Relaxed point defects in Bi2CaS4 (R-3m)

Each is one defect in a periodic cell, named by the atoms that it adds and removes. Nearby atoms may have rearranged, and its site needn't be the most stable one. Unless it was free, the lattice is the bulk crystal's, which may come from another functional.

One S vacancy (Bi18Ca9S35), relaxed in HSE06+D3(BJ):
62
Lattice="11.928 0 0 -5.964 -10.3299 0 -1.988 -1.1478 -12.3165" pbc="T T T"
Ca -1.99 -8.036 -12.296
Ca 1.996 -8.03 -12.294
Ca 5.964 -8.029 -12.296
Ca 0.008 -4.587 -12.294
Ca 3.98 -4.589 -12.306
Ca 7.94 -4.593 -12.287
Ca 1.992 -1.15 -12.296
Ca 5.957 -1.158 -12.287
S -5.983 -10.341 -10.727
S -1.984 -10.336 -10.732
S 2.031 -10.344 -10.729
S -3.979 -6.88 -10.732
S 0.022 -6.874 -10.736
S 3.984 -6.892 -10.657
S -1.978 -3.399 -10.729
S 1.988 -3.434 -10.657
S 5.98 -3.434 -10.655
Bi 3.976 -9.313 -8.882
Bi 1.994 -5.735 -8.856
Bi 5.963 -5.736 -8.851
Bi 3.978 -2.298 -8.851
Bi -0.113 -2.23 -8.882
Bi 8.076 -2.224 -8.878
Bi -3.977 -9.183 -8.821
Bi 0.004 -9.182 -8.826
Bi -1.985 -5.735 -8.826
S 2.007 -8.072 -7.486
S 5.955 -8.07 -7.482
S -1.979 -8.029 -7.454
S -0.024 -4.556 -7.486
S 3.981 -4.588 -7.458
S 7.987 -4.557 -7.484
S 1.952 -1.137 -7.482
S 6.011 -1.134 -7.484
S -6.003 -10.352 -4.838
S -1.989 -10.333 -4.831
S 2.014 -10.342 -4.843
S -3.979 -6.886 -4.831
S -0.004 -6.889 -4.814
S 3.962 -6.889 -4.812
S 1.979 -3.454 -4.812
S -1.986 -3.415 -4.843
S 5.962 -3.444 -4.823
Bi -3.98 -9.184 -3.474
Bi 0.004 -9.188 -3.459
Bi -1.991 -5.732 -3.459
Bi 3.97 -9.182 -3.439
Bi 1.987 -5.739 -3.425
Bi 5.962 -5.736 -3.447
Bi -0.003 -2.301 -3.439
Bi 3.978 -2.299 -3.447
Bi 7.956 -2.293 -3.448
S -2 -8.041 -1.594
S 1.981 -8.049 -1.559
S 5.966 -8.025 -1.573
S -0.016 -4.59 -1.559
S 3.974 -4.592 -1.569
S 7.944 -4.601 -1.572
S 1.997 -1.151 -1.573
S 9.917 -1.161 -1.562
S 5.952 -1.15 -1.572
Ca -5.96 -10.328 -0.038
